Relaxed structures from a DFT study of an adlayer of CN on Si-terminated tetragonal MoSi2(112)

They can include metastable forms and reference structures, such as a clean host or a free molecule. Learned potentials proposed many of the starting structures, and made any amorphous part.

A slab (C8Mo24N8Si60), relaxed in rev-vdW-DF2 with the first 48 atoms held:
100
Lattice="12.8556 0 0 -3.222 9.6417 0 0 0 25" pbc="T T F"
Si 3.178 3.18 6
Si 9.606 3.18 6
Si -0.039 6.394 6
Si 6.389 6.394 6
Si 3.172 9.608 6
Si 9.6 9.608 6
Si 5.609 2.397 6.673
Si 12.036 2.397 6.673
Si 2.392 5.611 6.673
Si 8.82 5.611 6.673
Si -0.825 8.825 6.673
Si 5.603 8.825 6.673
Mo 1.581 1.583 7.321
Mo 8.009 1.583 7.321
Mo 4.793 4.797 7.321
Mo 11.22 4.797 7.321
Mo 1.576 8.011 7.321
Mo 8.004 8.011 7.321
Si 3.982 0.769 7.968
Si 10.41 0.769 7.968
Si 0.765 3.983 7.968
Si 7.193 3.983 7.968
Si 3.977 7.197 7.968
Si 10.404 7.197 7.968
Si 3.196 3.199 8.641
Si 9.624 3.199 8.641
Si -0.02 6.413 8.641
Si 6.407 6.413 8.641
Si 3.191 9.627 8.641
Si 9.619 9.627 8.641
Mo 5.597 2.385 9.289
Mo 12.024 2.385 9.289
Mo 2.38 5.599 9.289
Mo 8.808 5.599 9.289
Mo -0.836 8.813 9.289
Mo 5.591 8.813 9.289
Si 1.57 1.571 9.937
Si 7.997 1.571 9.937
Si 4.781 4.785 9.937
Si 11.209 4.785 9.937
Si 1.564 7.999 9.937
Si 7.992 7.999 9.937
Si 4 0.787 10.609
Si 10.428 0.787 10.609
Si 0.784 4.001 10.609
Si 7.212 4.001 10.609
Si 3.995 7.215 10.609
Si 10.423 7.215 10.609
Mo 3.188 9.617 11.208
Mo 9.601 9.583 11.179
Mo 3.187 3.198 11.271
Mo 9.595 3.202 11.27
Mo -0.039 6.411 11.317
Mo 6.419 6.393 11.258
Si 5.588 2.428 11.87
Si 2.407 5.602 11.889
Si 8.811 5.614 11.893
Si -0.813 8.832 11.876
Si 5.567 8.834 11.881
Si 12.038 2.396 12.013
Si 8.094 1.541 12.625
Si 1.641 8.036 12.59
Si 1.721 1.661 12.703
Si 7.986 8 12.683
Si -1.592 4.78 12.786
Si 4.793 4.779 12.779
Mo 4.061 0.766 13.123
Mo 4.009 7.218 13.132
Mo 10.436 0.747 13.166
Mo 0.837 4.03 13.262
Mo 7.247 4.039 13.257
Mo 10.379 7.294 13.326
Si 0.217 0.121 13.547
Si 9.692 3.041 13.834
Si 6.414 6.368 13.817
Si 3.28 3.09 13.931
Si 0.014 6.364 13.925
Si 6.173 1.716 14.111
Si 9.287 5.273 14.473
Si 2.719 5.451 14.499
Si 5.819 8.636 14.468
Si -0.419 8.658 14.492
Si 2.91 9.046 14.485
C 0.19 3.007 14.96
C 9.568 8.062 15.078
Si 11.697 0.753 15.319
C 6.44 3.047 15.373
N 6.775 4.123 15.748
N -0.234 2.22 15.772
N 9.07 8.774 15.942
C 9.492 5.239 16.302
C 2.78 5.338 16.334
C 5.827 8.694 16.313
C 2.513 8.85 16.272
C -0.734 9.055 16.259
N -0.987 9.477 17.317
N 9.732 5.198 17.443
N 2.312 8.718 17.414
N 2.858 5.232 17.494
N 5.891 8.826 17.472

A slab (C8Mo24N8Si60), relaxed in rev-vdW-DF2 with the first 48 atoms held:
100
Lattice="12.8556 0 0 -3.222 9.6417 0 0 0 25" pbc="T T F"
Si 3.178 3.18 6
Si 9.606 3.18 6
Si -0.039 6.394 6
Si 6.389 6.394 6
Si 3.172 9.608 6
Si 9.6 9.608 6
Si 5.609 2.397 6.673
Si 12.036 2.397 6.673
Si 2.392 5.611 6.673
Si 8.82 5.611 6.673
Si -0.825 8.825 6.673
Si 5.603 8.825 6.673
Mo 1.581 1.583 7.321
Mo 8.009 1.583 7.321
Mo 4.793 4.797 7.321
Mo 11.22 4.797 7.321
Mo 1.576 8.011 7.321
Mo 8.004 8.011 7.321
Si 3.982 0.769 7.968
Si 10.41 0.769 7.968
Si 0.765 3.983 7.968
Si 7.193 3.983 7.968
Si 3.977 7.197 7.968
Si 10.404 7.197 7.968
Si 3.196 3.199 8.641
Si 9.624 3.199 8.641
Si -0.02 6.413 8.641
Si 6.407 6.413 8.641
Si 3.191 9.627 8.641
Si 9.619 9.627 8.641
Mo 5.597 2.385 9.289
Mo 12.024 2.385 9.289
Mo 2.38 5.599 9.289
Mo 8.808 5.599 9.289
Mo -0.836 8.813 9.289
Mo 5.591 8.813 9.289
Si 1.57 1.571 9.937
Si 7.997 1.571 9.937
Si 4.781 4.785 9.937
Si 11.209 4.785 9.937
Si 1.564 7.999 9.937
Si 7.992 7.999 9.937
Si 4 0.787 10.609
Si 10.428 0.787 10.609
Si 0.784 4.001 10.609
Si 7.212 4.001 10.609
Si 3.995 7.215 10.609
Si 10.423 7.215 10.609
Mo 3.187 3.192 11.218
Mo 9.634 3.203 11.254
Mo -0.012 6.4 11.343
Mo 6.383 6.412 11.275
Mo 3.192 9.605 11.269
Mo 9.627 9.637 11.258
Si 5.571 2.397 11.904
Si 12.03 2.393 11.86
Si 2.334 5.636 11.905
Si 8.841 5.601 11.86
Si -0.823 8.833 11.874
Si 5.599 8.821 11.867
Si 1.639 1.592 12.564
Si 4.936 4.754 12.577
Si 8.034 1.587 12.716
Si 11.237 4.808 12.748
Si 1.614 8.026 12.715
Si 7.98 7.999 12.748
Mo 10.438 0.786 13.106
Mo 7.26 3.995 13.133
Mo 10.372 7.236 13.099
Mo 4.011 0.783 13.167
Mo 0.838 3.884 13.221
Mo 4.035 7.256 13.253
Si 9.623 3.175 13.843
Si 3.234 9.607 13.83
Si 9.552 9.603 13.826
Si 6.443 6.352 13.874
Si 3.098 4.822 14.05
Si -0.22 6.926 13.973
Si 5.883 2.257 14.497
Si 12.012 2.379 14.479
Si 2.887 2.565 14.537
Si 8.878 5.664 14.477
Si 5.871 8.786 14.479
Si -1.062 9.159 14.577
C 0.463 5.017 14.84
C 3.222 6.202 15.298
N 0.207 5.998 15.508
N 3.355 7.319 15.672
C 5.83 2.322 16.331
C 11.849 2.416 16.305
C 2.473 2.57 16.327
C 8.886 5.608 16.312
C 5.886 8.758 16.314
C -1.08 8.951 16.4
N 5.85 2.439 17.493
N 11.659 2.456 17.456
N 2.206 2.694 17.457
N 8.92 5.611 17.479
N 5.992 8.799 17.476
N -1.064 8.76 17.551

A slab (C10Mo24N10Si60), relaxed in rev-vdW-DF2 with the first 48 atoms held:
104
Lattice="12.8556 0 0 -3.222 9.6417 0 0 0 25" pbc="T T F"
Si 3.178 3.18 6
Si 9.606 3.18 6
Si -0.039 6.394 6
Si 6.389 6.394 6
Si 3.172 9.608 6
Si 9.6 9.608 6
Si 5.609 2.397 6.673
Si 12.036 2.397 6.673
Si 2.392 5.611 6.673
Si 8.82 5.611 6.673
Si -0.825 8.825 6.673
Si 5.603 8.825 6.673
Mo 1.581 1.583 7.321
Mo 8.009 1.583 7.321
Mo 4.793 4.797 7.321
Mo 11.22 4.797 7.321
Mo 1.576 8.011 7.321
Mo 8.004 8.011 7.321
Si 3.982 0.769 7.968
Si 10.41 0.769 7.968
Si 0.765 3.983 7.968
Si 7.193 3.983 7.968
Si 3.977 7.197 7.968
Si 10.404 7.197 7.968
Si 3.196 3.199 8.641
Si 9.624 3.199 8.641
Si -0.02 6.413 8.641
Si 6.407 6.413 8.641
Si 3.191 9.627 8.641
Si 9.619 9.627 8.641
Mo 5.597 2.385 9.289
Mo 12.024 2.385 9.289
Mo 2.38 5.599 9.289
Mo 8.808 5.599 9.289
Mo -0.836 8.813 9.289
Mo 5.591 8.813 9.289
Si 1.57 1.571 9.937
Si 7.997 1.571 9.937
Si 4.781 4.785 9.937
Si 11.209 4.785 9.937
Si 1.564 7.999 9.937
Si 7.992 7.999 9.937
Si 4 0.787 10.609
Si 10.428 0.787 10.609
Si 0.784 4.001 10.609
Si 7.212 4.001 10.609
Si 3.995 7.215 10.609
Si 10.423 7.215 10.609
Mo 3.207 3.186 11.31
Mo 9.611 3.207 11.289
Mo -0.054 6.436 11.346
Mo 6.393 6.375 11.334
Mo 3.188 9.602 11.252
Mo 9.639 9.616 11.264
Si -0.791 2.402 11.875
Si 5.553 2.378 11.882
Si 2.371 5.592 11.863
Si -0.824 8.852 11.88
Si 8.792 5.608 11.987
Si 5.557 8.794 11.953
Si 11.217 4.79 12.382
Si 8.14 1.507 12.567
Si 4.876 4.676 12.568
Si 1.635 8.047 12.55
Si 8.021 8.042 12.559
Si 1.633 1.608 12.664
Mo 10.52 0.78 13.104
Mo 0.728 4.057 13.142
Mo 4.066 0.685 13.25
Mo 10.407 7.319 13.236
Mo 7.301 3.992 13.264
Mo 3.932 7.179 13.266
Si 9.637 9.605 13.805
Si 9.706 2.947 13.882
Si -0.199 6.362 14.043
Si 6.381 6.392 14.016
Si 6.277 1.663 14.082
Si 2.898 3.674 14.147
C -1.621 5.076 14.201
C 4.104 5.194 14.27
Si -0.3 2.154 14.525
Si -0.606 8.698 14.533
Si 6.161 8.723 14.537
Si 2.127 5.933 14.601
Si 2.885 9.039 14.581
C 3.626 1.757 14.888
N 10.308 4.31 14.965
Si 8.688 5.011 15.018
N 4.9 6.04 14.982
C 9.443 7.075 14.962
C 6.606 2.999 15.445
N 3.272 2.669 15.611
N 7.404 3.844 15.761
N 8.861 6.543 15.9
C -1.049 8.907 16.306
C 5.868 8.877 16.346
C -0.373 2.17 16.357
C 2.166 5.815 16.433
C 2.457 9.114 16.373
N -1.42 9.022 17.406
N -0.451 2.25 17.519
N 5.734 9.069 17.49
N 2.145 9.26 17.488
N 2.103 5.687 17.59

A slab (C10Mo24N10Si60), relaxed in rev-vdW-DF2 with the first 48 atoms held:
104
Lattice="12.8556 0 0 -3.222 9.6417 0 0 0 25" pbc="T T F"
Si 3.178 3.18 6
Si 9.606 3.18 6
Si -0.039 6.394 6
Si 6.389 6.394 6
Si 3.172 9.608 6
Si 9.6 9.608 6
Si 5.609 2.397 6.673
Si 12.036 2.397 6.673
Si 2.392 5.611 6.673
Si 8.82 5.611 6.673
Si -0.825 8.825 6.673
Si 5.603 8.825 6.673
Mo 1.581 1.583 7.321
Mo 8.009 1.583 7.321
Mo 4.793 4.797 7.321
Mo 11.22 4.797 7.321
Mo 1.576 8.011 7.321
Mo 8.004 8.011 7.321
Si 3.982 0.769 7.968
Si 10.41 0.769 7.968
Si 0.765 3.983 7.968
Si 7.193 3.983 7.968
Si 3.977 7.197 7.968
Si 10.404 7.197 7.968
Si 3.196 3.199 8.641
Si 9.624 3.199 8.641
Si -0.02 6.413 8.641
Si 6.407 6.413 8.641
Si 3.191 9.627 8.641
Si 9.619 9.627 8.641
Mo 5.597 2.385 9.289
Mo 12.024 2.385 9.289
Mo 2.38 5.599 9.289
Mo 8.808 5.599 9.289
Mo -0.836 8.813 9.289
Mo 5.591 8.813 9.289
Si 1.57 1.571 9.937
Si 7.997 1.571 9.937
Si 4.781 4.785 9.937
Si 11.209 4.785 9.937
Si 1.564 7.999 9.937
Si 7.992 7.999 9.937
Si 4 0.787 10.609
Si 10.428 0.787 10.609
Si 0.784 4.001 10.609
Si 7.212 4.001 10.609
Si 3.995 7.215 10.609
Si 10.423 7.215 10.609
Mo 3.189 3.186 11.226
Mo 3.183 9.608 11.23
Mo -0.003 0.011 11.252
Mo 9.619 3.206 11.294
Mo -0.011 6.409 11.293
Mo 6.376 6.376 11.341
Si 5.539 2.395 11.925
Si 12.047 2.395 11.874
Si 2.384 5.542 11.912
Si -0.819 8.833 11.865
Si 8.777 5.607 11.968
Si 5.545 8.787 11.985
Si 11.192 4.889 12.381
Si 8.13 1.517 12.535
Si 1.621 8.085 12.496
Si 4.852 4.667 12.572
Si 8.024 8.035 12.581
Si 1.643 1.641 12.677
Mo 10.507 0.799 13.126
Mo 10.415 7.292 13.062
Mo 4.04 0.698 13.243
Mo 0.682 4.018 13.255
Mo 7.366 4.013 13.301
Mo 3.911 7.178 13.277
Si 9.588 9.506 13.822
Si 9.61 2.945 14.017
Si 6.308 1.634 14.087
Si -0.392 6.375 14.087
Si 6.437 6.383 14.085
C 4.17 5.123 14.279
C -0.979 4.53 14.444
Si -0.439 2.091 14.49
Si 1.86 6.365 14.531
Si -0.929 8.949 14.49
Si 9.291 5.627 14.624
Si 6.128 8.726 14.553
Si 2.846 9.046 14.584
Si 2.683 4.029 14.752
N 10.598 4.281 14.808
C 3.606 1.792 14.859
N 4.895 6.048 14.946
C 6.444 2.992 15.338
N 3.266 2.634 15.661
N 6.746 4.07 15.728
C 2.129 5.624 16.247
C -0.37 2.113 16.325
C 8.811 6.121 16.332
C -1.123 8.905 16.315
C 5.752 8.967 16.336
C 2.379 8.949 16.365
N 2.288 5.102 17.29
N 8.502 6.607 17.348
N 5.53 9.25 17.447
N -0.316 2.161 17.489
N 2.028 8.811 17.471
N -1.315 8.861 17.466

A slab (C12Mo24N12Si60), relaxed in rev-vdW-DF2 with the first 48 atoms held:
108
Lattice="12.8556 0 0 -3.222 9.6417 0 0 0 25" pbc="T T F"
Si 3.178 3.18 6
Si 9.606 3.18 6
Si -0.039 6.394 6
Si 6.389 6.394 6
Si 3.172 9.608 6
Si 9.6 9.608 6
Si 5.609 2.397 6.673
Si 12.036 2.397 6.673
Si 2.392 5.611 6.673
Si 8.82 5.611 6.673
Si -0.825 8.825 6.673
Si 5.603 8.825 6.673
Mo 1.581 1.583 7.321
Mo 8.009 1.583 7.321
Mo 4.793 4.797 7.321
Mo 11.22 4.797 7.321
Mo 1.576 8.011 7.321
Mo 8.004 8.011 7.321
Si 3.982 0.769 7.968
Si 10.41 0.769 7.968
Si 0.765 3.983 7.968
Si 7.193 3.983 7.968
Si 3.977 7.197 7.968
Si 10.404 7.197 7.968
Si 3.196 3.199 8.641
Si 9.624 3.199 8.641
Si -0.02 6.413 8.641
Si 6.407 6.413 8.641
Si 3.191 9.627 8.641
Si 9.619 9.627 8.641
Mo 5.597 2.385 9.289
Mo 12.024 2.385 9.289
Mo 2.38 5.599 9.289
Mo 8.808 5.599 9.289
Mo -0.836 8.813 9.289
Mo 5.591 8.813 9.289
Si 1.57 1.571 9.937
Si 7.997 1.571 9.937
Si 4.781 4.785 9.937
Si 11.209 4.785 9.937
Si 1.564 7.999 9.937
Si 7.992 7.999 9.937
Si 4 0.787 10.609
Si 10.428 0.787 10.609
Si 0.784 4.001 10.609
Si 7.212 4.001 10.609
Si 3.995 7.215 10.609
Si 10.423 7.215 10.609
Mo 3.219 3.182 11.3
Mo 9.605 3.228 11.275
Mo -0.01 6.398 11.271
Mo 6.414 6.463 11.35
Mo 3.143 9.62 11.328
Mo 9.624 9.613 11.315
Si 12.011 2.392 11.85
Si 5.581 2.423 11.872
Si 2.503 5.492 11.863
Si 8.81 5.63 11.905
Si -0.841 8.779 11.875
Si 5.609 8.856 11.867
Si 1.604 1.614 12.414
Si 4.844 4.825 12.553
Si 11.138 4.852 12.566
Si 1.484 8.214 12.621
Si 7.942 1.59 12.718
Si 7.998 8.034 12.763
Mo 10.332 0.977 13.051
Mo 7.162 3.983 13.113
Mo 0.663 3.824 13.214
C 1.615 6.483 13.2
Mo -2.398 7.255 13.171
Mo 3.965 0.816 13.337
Mo 4.023 7.288 13.254
Si 0.248 0.131 13.873
Si 9.355 3.279 13.91
Si 3.112 9.637 13.929
Si 3.102 3.123 14.069
Si 6.484 6.182 14.064
C -1.193 4.129 14.306
N 1.105 5.772 14.385
C 7.349 8.894 14.379
Si 5.933 2.315 14.528
Si -0.814 8.803 14.493
Si 5.518 9.238 14.525
Si 8.768 5.867 14.6
C 0.55 2.042 14.678
Si -0.744 5.91 14.706
N 11.53 0.203 14.8
N 10.831 3.099 14.896
N 1.566 2.865 14.966
C 3.845 6.309 15.13
N 5.098 6.387 15.167
C 3.5 0.745 15.398
Si 2.461 5.072 15.356
Si 11.776 1.812 15.59
C -0.61 7.731 16.067
C 8.573 0.269 16.238
C 5.67 2.673 16.315
C 9.004 5.454 16.381
N 3.146 0.707 16.529
N -0.553 6.617 16.496
C 2.016 4.884 17.115
N 8.514 0.826 17.264
C 11.819 1.732 17.401
N 5.478 3.128 17.373
N 9.307 5.234 17.488
N 1.733 4.741 18.235
N 11.945 1.647 18.555

A slab (C12Mo24N12Si60), relaxed in rev-vdW-DF2 with the first 48 atoms held:
108
Lattice="12.8556 0 0 -3.222 9.6417 0 0 0 25" pbc="T T F"
Si 3.178 3.18 6
Si 9.606 3.18 6
Si -0.039 6.394 6
Si 6.389 6.394 6
Si 3.172 9.608 6
Si 9.6 9.608 6
Si 5.609 2.397 6.673
Si 12.036 2.397 6.673
Si 2.392 5.611 6.673
Si 8.82 5.611 6.673
Si -0.825 8.825 6.673
Si 5.603 8.825 6.673
Mo 1.581 1.583 7.321
Mo 8.009 1.583 7.321
Mo 4.793 4.797 7.321
Mo 11.22 4.797 7.321
Mo 1.576 8.011 7.321
Mo 8.004 8.011 7.321
Si 3.982 0.769 7.968
Si 10.41 0.769 7.968
Si 0.765 3.983 7.968
Si 7.193 3.983 7.968
Si 3.977 7.197 7.968
Si 10.404 7.197 7.968
Si 3.196 3.199 8.641
Si 9.624 3.199 8.641
Si -0.02 6.413 8.641
Si 6.407 6.413 8.641
Si 3.191 9.627 8.641
Si 9.619 9.627 8.641
Mo 5.597 2.385 9.289
Mo 12.024 2.385 9.289
Mo 2.38 5.599 9.289
Mo 8.808 5.599 9.289
Mo -0.836 8.813 9.289
Mo 5.591 8.813 9.289
Si 1.57 1.571 9.937
Si 7.997 1.571 9.937
Si 4.781 4.785 9.937
Si 11.209 4.785 9.937
Si 1.564 7.999 9.937
Si 7.992 7.999 9.937
Si 4 0.787 10.609
Si 10.428 0.787 10.609
Si 0.784 4.001 10.609
Si 7.212 4.001 10.609
Si 3.995 7.215 10.609
Si 10.423 7.215 10.609
Mo 3.191 3.172 11.204
Mo -0.041 6.432 11.241
Mo 3.187 9.609 11.243
Mo 9.641 3.2 11.317
Mo 6.388 6.376 11.332
Mo 9.619 9.628 11.317
Si -0.803 2.425 11.908
Si 5.528 2.381 11.886
Si 2.371 5.546 11.896
Si -0.803 8.807 11.885
Si 8.811 5.603 11.981
Si 5.524 8.775 11.95
Si -1.554 4.873 12.43
Si 8.092 1.497 12.506
Si 4.816 4.627 12.548
Si 1.606 8.064 12.495
Si 8.031 8.034 12.588
Si 1.684 1.701 12.663
Mo 4.057 0.709 13.241
Mo 7.301 3.973 13.248
Mo 0.737 4.076 13.192
Mo 10.475 0.776 13.251
Mo 3.902 7.17 13.273
Mo -2.409 7.317 13.304
Si 9.603 3.043 13.829
Si 9.634 9.628 13.837
Si 6.361 6.317 13.938
Si 6.259 1.673 14.102
C 4.137 5.086 14.239
C -1.648 5.119 14.277
Si 1.643 6.269 14.422
Si 6.089 8.559 14.516
Si -0.788 8.96 14.548
Si -0.179 2.183 14.556
Si 2.843 9.055 14.569
C 3.61 1.834 14.83
Si 2.629 4.068 14.767
N 10.265 4.29 14.943
N 4.882 5.984 14.918
C 9.381 7.056 14.967
C 9.682 1.399 15.108
Si 8.614 4.955 15.085
Si -0.606 6.47 15.065
C 6.483 3.05 15.421
N 3.242 2.66 15.634
N 7.217 3.944 15.756
N 8.773 6.519 15.882
N 9.184 1.838 16.093
C 2.209 5.671 16.167
C -1.166 9.342 16.312
C -0.341 2.31 16.375
C 5.952 8.489 16.35
C 2.397 8.961 16.357
C -0.932 6.291 16.858
N 2.521 5.245 17.221
N -1.433 9.62 17.414
N -0.426 2.523 17.519
N 5.9 8.335 17.505
N 2.047 8.842 17.465
N -1.165 6.064 17.976

A slab (C12Mo24N12Si60), relaxed in rev-vdW-DF2 with the first 48 atoms held:
108
Lattice="12.8556 0 0 -3.222 9.6417 0 0 0 25" pbc="T T F"
Si 3.178 3.18 6
Si 9.606 3.18 6
Si -0.039 6.394 6
Si 6.389 6.394 6
Si 3.172 9.608 6
Si 9.6 9.608 6
Si 5.609 2.397 6.673
Si 12.036 2.397 6.673
Si 2.392 5.611 6.673
Si 8.82 5.611 6.673
Si -0.825 8.825 6.673
Si 5.603 8.825 6.673
Mo 1.581 1.583 7.321
Mo 8.009 1.583 7.321
Mo 4.793 4.797 7.321
Mo 11.22 4.797 7.321
Mo 1.576 8.011 7.321
Mo 8.004 8.011 7.321
Si 3.982 0.769 7.968
Si 10.41 0.769 7.968
Si 0.765 3.983 7.968
Si 7.193 3.983 7.968
Si 3.977 7.197 7.968
Si 10.404 7.197 7.968
Si 3.196 3.199 8.641
Si 9.624 3.199 8.641
Si -0.02 6.413 8.641
Si 6.407 6.413 8.641
Si 3.191 9.627 8.641
Si 9.619 9.627 8.641
Mo 5.597 2.385 9.289
Mo 12.024 2.385 9.289
Mo 2.38 5.599 9.289
Mo 8.808 5.599 9.289
Mo -0.836 8.813 9.289
Mo 5.591 8.813 9.289
Si 1.57 1.571 9.937
Si 7.997 1.571 9.937
Si 4.781 4.785 9.937
Si 11.209 4.785 9.937
Si 1.564 7.999 9.937
Si 7.992 7.999 9.937
Si 4 0.787 10.609
Si 10.428 0.787 10.609
Si 0.784 4.001 10.609
Si 7.212 4.001 10.609
Si 3.995 7.215 10.609
Si 10.423 7.215 10.609
Mo 3.198 9.599 11.247
Mo 9.612 9.636 11.227
Mo 3.176 3.188 11.348
Mo 9.633 3.2 11.325
Mo -0.018 6.409 11.251
Mo 6.394 6.403 11.298
Si 2.362 5.598 11.837
Si 5.543 2.39 11.88
Si 12.01 2.374 11.918
Si -0.859 8.829 11.871
Si 8.751 5.656 12.03
Si 5.615 8.713 12.008
Si 8.205 1.491 12.452
Si 4.883 4.752 12.524
Si 11.233 4.852 12.535
Si 1.645 8.037 12.517
Si 1.662 1.556 12.615
Si 8.07 8.064 12.589
Mo 10.514 0.759 13.249
Mo 7.222 3.899 13.176
Mo 0.734 4.069 13.247
Mo 3.92 7.188 13.24
Mo -2.379 7.257 13.15
Mo 4.111 0.666 13.282
Si -0.055 6.613 13.741
Si 6.424 1.528 13.971
Si 9.539 3.707 13.956
Si 2.968 3.664 14.096
C 4.031 5.224 14.22
Si -0.11 1.857 14.378
Si 9.313 9.112 14.445
Si 2.101 6.011 14.533
Si -0.944 8.961 14.494
Si 5.392 9.245 14.571
Si 6.497 5.712 14.68
Si 2.756 8.923 14.659
C 3.688 1.783 14.895
C 9.721 2.158 14.898
C -0.254 4.54 14.937
N 4.8 6.049 14.969
Si 10.291 5.659 15.11
C 6.536 2.913 15.26
N 9.436 1.056 15.354
N 3.333 2.706 15.602
N 6.592 4.069 15.574
N -0.988 5.021 15.773
C 6.801 7.175 15.843
N 6.226 8.199 15.815
C -0.062 2.098 16.213
C -0.697 8.758 16.306
C 9.086 8.832 16.261
C 2.144 5.869 16.363
C 2.794 9.117 16.493
C 9.246 5.486 16.628
N 0.009 2.278 17.363
N -0.443 8.606 17.436
N 8.955 8.602 17.398
N 8.506 5.259 17.501
N 2.155 5.779 17.525
N 2.926 9.35 17.63

A slab (C14Mo24N14Si60), relaxed in rev-vdW-DF2 with the first 48 atoms held:
112
Lattice="12.8556 0 0 -3.222 9.6417 0 0 0 25" pbc="T T F"
Si 3.178 3.18 6
Si 9.606 3.18 6
Si -0.039 6.394 6
Si 6.389 6.394 6
Si 3.172 9.608 6
Si 9.6 9.608 6
Si 5.609 2.397 6.673
Si 12.036 2.397 6.673
Si 2.392 5.611 6.673
Si 8.82 5.611 6.673
Si -0.825 8.825 6.673
Si 5.603 8.825 6.673
Mo 1.581 1.583 7.321
Mo 8.009 1.583 7.321
Mo 4.793 4.797 7.321
Mo 11.22 4.797 7.321
Mo 1.576 8.011 7.321
Mo 8.004 8.011 7.321
Si 3.982 0.769 7.968
Si 10.41 0.769 7.968
Si 0.765 3.983 7.968
Si 7.193 3.983 7.968
Si 3.977 7.197 7.968
Si 10.404 7.197 7.968
Si 3.196 3.199 8.641
Si 9.624 3.199 8.641
Si -0.02 6.413 8.641
Si 6.407 6.413 8.641
Si 3.191 9.627 8.641
Si 9.619 9.627 8.641
Mo 5.597 2.385 9.289
Mo 12.024 2.385 9.289
Mo 2.38 5.599 9.289
Mo 8.808 5.599 9.289
Mo -0.836 8.813 9.289
Mo 5.591 8.813 9.289
Si 1.57 1.571 9.937
Si 7.997 1.571 9.937
Si 4.781 4.785 9.937
Si 11.209 4.785 9.937
Si 1.564 7.999 9.937
Si 7.992 7.999 9.937
Si 4 0.787 10.609
Si 10.428 0.787 10.609
Si 0.784 4.001 10.609
Si 7.212 4.001 10.609
Si 3.995 7.215 10.609
Si 10.423 7.215 10.609
Mo 3.211 3.187 11.28
Mo 9.631 3.237 11.281
Mo -0.023 6.419 11.312
Mo 9.626 9.609 11.321
Mo 6.415 6.444 11.351
Mo 3.15 9.6 11.362
Si 5.597 2.403 11.846
Si 2.493 5.51 11.842
Si -0.806 2.417 11.864
Si 8.799 5.62 11.933
Si -0.869 8.778 11.904
Si 5.588 8.816 11.888
Si 1.593 1.635 12.516
Si 4.875 4.798 12.46
Si 11.153 4.856 12.569
Si 1.445 8.259 12.606
Si 7.962 1.554 12.68
Si 7.938 8.03 12.827
Mo 10.347 0.974 13.029
Mo 7.198 3.94 13.08
Mo 0.766 3.954 13.2
C 1.534 6.497 13.2
Mo 3.968 0.925 13.319
Mo 3.945 7.137 13.29
Mo 10.367 7.231 13.314
Si -2.982 9.636 13.832
Si 9.362 3.134 13.927
Si 6.301 0.175 14.023
Si 3.291 3.417 14.001
Si 6.372 6.064 14.119
C -1.19 4.181 14.31
N 1.005 5.871 14.411
C 7.401 8.992 14.44
Si 5.819 2.527 14.558
Si 8.605 5.702 14.633
Si -0.863 9.127 14.611
Si 5.572 9.193 14.609
N 11.592 0.357 14.748
Si -0.812 5.97 14.728
C 3.774 5.363 14.816
C 0.675 2.585 14.903
N 10.9 3.111 14.87
C 2.939 8.202 14.964
N 1.816 3.12 15.054
N 4.894 6.03 15.084
C 9.683 7.576 15.287
C 3.595 0.899 15.39
Si 11.9 1.904 15.621
Si 2.236 5.948 15.725
N 2.408 7.676 15.973
C -0.608 7.889 16.043
C 8.535 0.302 16.276
C 8.944 5.015 16.311
C 5.623 2.835 16.36
N 9.411 7.916 16.387
N 3.239 0.835 16.523
N -0.528 6.774 16.455
C 1.722 5.05 17.227
N 8.37 0.885 17.275
N 9.239 4.494 17.313
C 11.866 1.726 17.418
N 5.485 3.26 17.439
N 1.42 4.431 18.165
N 11.902 1.585 18.573
